Hf3CoO (Cmcm)

This crystal was modelled from Hf3NiN (Cmcm; itself a constructed crystal) by replacing N by C, then replacing C by O, then replacing Ni by Co.

The geometry is from r2SCAN (500 eV cutoff) under symmetry constraints. Values from the hybrid HSE06, PBEsol and the machine-learned potential PET-OMat-S follow a separate relaxation.

Computing times, on virtual CPUs of a shared AMD EPYC server
Method | k-points | One run
r2SCAN | 11×11×4 | 90 s on 2 CPUs
PBEsol | 11×11×4 | 97 s on 1 CPU
r2SCAN+rVV10 | 11×11×4 | 54 s on 2 CPUs
HISS | 10×10×4 | 68 s on 16 CPUs
HSE06 | 10×10×4 | 56 s on 16 CPUs
PET-OMat-S | n/a | under 1 s on 1 CPU
PBEsol+DMFT (w2dynamics) | 12×12×4 | not given
One run is the wall time to compute the 10-atom cell from scratch, at fixed geometry with those k-points, plus any analysis of its bands, orbitals and charges, which differs between methods. DMFT's k-points and times are for primitive cells, which can have fewer atoms, and one run covers its bands and all the iterations of its loop.

The properties listed below are for a state with no moment on Co. HSE06 tends to make a metal's bands too wide and its moments too large, so a GGA is often nearer to measurement. The density of states is a broadened average over interpolated bands, and can be 20% or more from the value at the Fermi level itself.

data_Hf3CoO
_symmetry_space_group_name_H-M 'Cmcm'
_symmetry_Int_Tables_number 63
_cell_length_a 3.262
_cell_length_b 10.894
_cell_length_c 8.626
_cell_angle_alpha 90
_cell_angle_beta 90
_cell_angle_gamma 90
loop_
_atom_site_label
_atom_site_fract_x
_atom_site_fract_y
_atom_site_fract_z
O1 0 0 0
Co1 0 0.2496 0.25
Hf1 0 0.0661 0.75
Hf2 0 0.6401 0.0652

Property | r2SCAN | HSE06 | PBEsol | PET-OMat-S
Formation energy (eV/atom) | −1.319 | −1.167 | −1.335 | n/a
Volume per atom (Å³) | 15.32 | 15.38 | 15.01 | 15.73
Bulk modulus (GPa) | n/a | n/a | n/a | 141
Density of states at E_F (states/eV per atom) | 0.45 | 0.34 | 0.46 | n/a
Highest phonon at Γ (cm⁻¹) | n/a | n/a | 432 | 407

It has no band gap in r2SCAN, and the states at the Fermi level are mainly Hf d and Co d. It has none in HISS or HSE06 either. Dynamical mean-field theory (PBEsol+DMFT in w2dynamics; U = 8.1 eV and J = 0.88 eV on Co d; a static U of 8 eV on O p) describes the paramagnet at 600 K. Such results depend on U and J, and some true Mott insulators stay metals. The paramagnet is a Fermi liquid. It has a mass enhancement of 1.1 and no large unscreened d moment.

At 0 K, PBEsol finds no imaginary vibration at the zone centre.